Relaxed surfaces of MgRuO4 (P2/c)

Miller indices refer to the conventional cell with roughly a = 4.5 Å, b = 5.6 Å, c = 5.1 Å, beta = 91.9°. A slab's termination, or an adsorbate's site, needn't be the most stable one. Unless it was free, the lattice is the bulk crystal's, which may come from another functional.

A (010) slab (12 Mg, 48 O and 12 Ru atoms), relaxed in r2SCAN+rVV10 with the first 36 atoms held:
72
Lattice="4.5916 0 0 -0.4453 10.0542 0 0 0 29.6379" pbc="T T F"
Ru 2.138 3.767 11.185
Ru 1.916 8.794 11.185
O 1.291 0.358 11.439
O 3.182 2.167 11.436
O 1.069 5.386 11.439
O 2.959 7.194 11.436
O 1.138 2.865 12.707
O 3.028 4.673 12.704
O 0.915 7.892 12.707
O 2.805 9.7 12.704
Ru 2.181 1.264 12.959
Ru 1.958 6.291 12.959
Mg 4.383 3.771 13.919
Mg 4.16 8.798 13.919
O 1.011 0.536 14.102
O 3.364 1.99 14.096
O 0.788 5.563 14.102
O 3.141 7.017 14.096
O 0.906 3.046 15.542
O 3.259 4.5 15.536
O 0.683 8.073 15.542
O 3.037 9.527 15.536
Mg 4.479 1.265 15.719
Mg 4.256 6.293 15.719
Ru 2.089 3.772 16.679
Ru 1.866 8.799 16.679
O 1.242 0.363 16.934
O 3.132 2.171 16.931
O 1.019 5.39 16.934
O 2.91 7.198 16.931
O 1.088 2.869 18.202
O 2.979 4.678 18.199
O 0.866 7.897 18.202
O 2.756 9.705 18.199
Ru 2.131 1.269 18.453
Ru 1.909 6.296 18.453
O 2.67 0.667 6.302
O 2.447 5.694 6.302
O 1.028 2.93 7.05
O 0.805 7.957 7.05
Ru 2.002 1.576 7.563
Ru 1.779 6.604 7.563
O 0.911 0.536 8.497
O 3.364 2.118 8.545
O 0.688 5.563 8.496
O 3.141 7.145 8.545
Mg -0.101 3.765 8.588
Mg -0.324 8.792 8.588
O 3.242 4.561 9.923
O 3.019 9.588 9.923
O 1.009 2.937 9.958
O 0.786 7.964 9.958
Mg 4.504 1.248 10.292
Mg 4.282 6.275 10.292
Mg 4.357 3.788 19.346
Mg 4.135 8.815 19.346
O 1.028 0.475 19.715
O 3.261 2.099 19.68
O 0.805 5.502 19.715
O 3.039 7.126 19.68
Mg 4.148 6.298 21.05
Mg 4.371 1.271 21.05
O 0.906 2.918 21.093
O 3.359 4.5 21.141
O 0.684 7.945 21.093
O 3.137 9.527 21.142
Ru 2.268 3.46 22.075
Ru 2.045 8.486 22.075
O 3.242 2.106 22.588
O 3.02 7.133 22.588
O 1.6 4.369 23.335
O 1.378 9.396 23.336

A (11-1) slab (24 Mg, 96 O and 24 Ru atoms), relaxed in r2SCAN+rVV10 with the first 48 atoms held:
144
Lattice="7.1923 0 0 -1.5599 12.0713 0 0 0 32.9523" pbc="T T F"
O 4.865 0.555 13.855
O 0.489 6.59 13.855
O 6.46 4.286 14.056
O 2.084 10.321 14.056
O 3.873 3.052 14.33
O -0.503 9.088 14.33
Ru 1.076 4.918 14.737
Ru 3.892 10.954 14.737
Mg 4.665 4.903 14.762
Mg 0.289 10.938 14.762
O 2.351 0.847 15.02
O 2.705 5.612 15.011
O 5.167 6.883 15.02
O 5.521 11.648 15.011
Ru 3.979 1.542 15.293
Mg 0.39 1.557 15.269
Ru -0.397 7.577 15.293
Mg 3.206 7.593 15.269
O 1.182 3.407 15.701
O 3.998 9.443 15.701
O 5.788 2.174 15.975
O 1.411 8.209 15.975
O 0.191 5.905 16.176
O 3.007 11.94 16.176
O 4.718 4.649 16.776
O 0.342 10.685 16.776
O 3.497 2.345 16.978
O -0.879 8.38 16.978
O 0.91 1.111 17.252
O 3.726 7.147 17.252
Mg 1.702 2.961 17.684
Ru 5.305 2.977 17.659
Ru 0.929 9.012 17.659
Mg 4.518 8.997 17.684
O -0.258 3.671 17.932
O 2.204 4.942 17.942
O 2.558 9.707 17.932
O 5.02 10.977 17.942
Ru 3.832 5.636 18.215
Mg 0.243 5.651 18.19
Ru -0.544 11.672 18.215
Mg 3.06 11.687 18.19
O 5.411 1.466 18.622
O 1.035 7.502 18.622
O 2.825 0.233 18.896
O 5.641 6.268 18.896
O 4.42 3.964 19.098
O 0.044 9.999 19.098
O 3.128 2.198 7.789
O 5.944 8.234 7.789
O 3.661 4.706 8.136
O -0.715 10.742 8.136
O 6.889 1.113 8.401
O 2.513 7.149 8.401
O 5.796 3.553 8.915
O 0.989 4.834 8.882
O 1.42 9.588 8.915
O 3.805 10.87 8.882
Mg 0.49 2.871 9.016
Ru 4.104 2.89 9.021
Ru -0.273 8.926 9.021
Mg 3.306 8.907 9.016
Ru 2.644 5.631 9.269
Ru 5.461 11.667 9.269
Mg 6.323 5.513 9.489
Mg 1.947 11.549 9.489
O 4.379 1.302 9.891
O 0.003 7.338 9.891
O 1.694 0.18 10.033
O 4.51 6.215 10.033
O 3.116 3.704 10.306
O 5.932 9.74 10.306
O 0.609 2.489 10.934
O 3.425 8.525 10.934
O 6.641 0.095 11.036
O 2.265 6.131 11.036
O -0.36 5.001 11.389
O 2.456 11.037 11.389
Ru 1.232 0.82 11.791
Mg 4.843 0.803 11.843
Mg 0.467 6.839 11.843
Ru 4.048 6.856 11.791
O 2.851 1.514 12.091
O 5.292 2.806 12.074
O 5.667 7.55 12.091
O 0.916 8.842 12.074
Ru -0.253 3.482 12.383
Mg 3.341 3.49 12.356
Mg -1.035 9.526 12.356
Ru 2.563 9.518 12.383
O 4.145 5.341 12.743
O -0.231 11.377 12.743
O 1.553 4.116 13.052
O 4.369 10.152 13.052
O 0.309 1.78 13.234
O 3.125 7.815 13.234
O 1.783 2.739 19.718
O 4.6 8.774 19.718
O 0.54 0.402 19.9
O 3.356 6.438 19.9
O 0.763 5.213 20.209
O 3.58 11.248 20.209
Ru 2.346 1.036 20.569
Mg 5.944 1.028 20.596
Mg 1.568 7.064 20.596
Ru 5.162 7.072 20.569
O 3.992 1.712 20.879
O 6.433 3.004 20.861
O -0.384 7.748 20.879
O 2.057 9.039 20.861
Mg 4.441 3.715 21.109
Mg 0.065 9.751 21.109
Ru 0.861 3.699 21.162
Ru 3.677 9.734 21.162
O 5.269 5.553 21.564
O 0.893 11.588 21.564
O 2.644 4.423 21.916
O 5.46 10.459 21.916
O 1.484 2.029 22.018
O 4.3 8.065 22.018
O 6.169 0.814 22.646
O 1.792 6.849 22.646
O 0.398 4.339 22.919
O 3.214 10.375 22.919
O 4.905 3.216 23.061
O 0.529 9.251 23.062
Mg 5.778 5.041 23.464
Mg 1.402 11.077 23.464
Ru 2.264 4.923 23.683
Ru 5.08 10.958 23.683
Mg 1.602 1.647 23.936
Ru 5.181 1.629 23.931
Ru 0.805 7.664 23.931
Mg 4.419 7.683 23.936
O 3.488 0.966 24.037
O -0.888 7.001 24.037
O 3.92 5.72 24.07
O -0.456 11.756 24.07
O 2.395 3.405 24.551
O 5.211 9.441 24.552
O 1.247 5.848 24.816
O 4.064 11.884 24.816
O 6.157 2.321 25.163
O 1.781 8.355 25.163
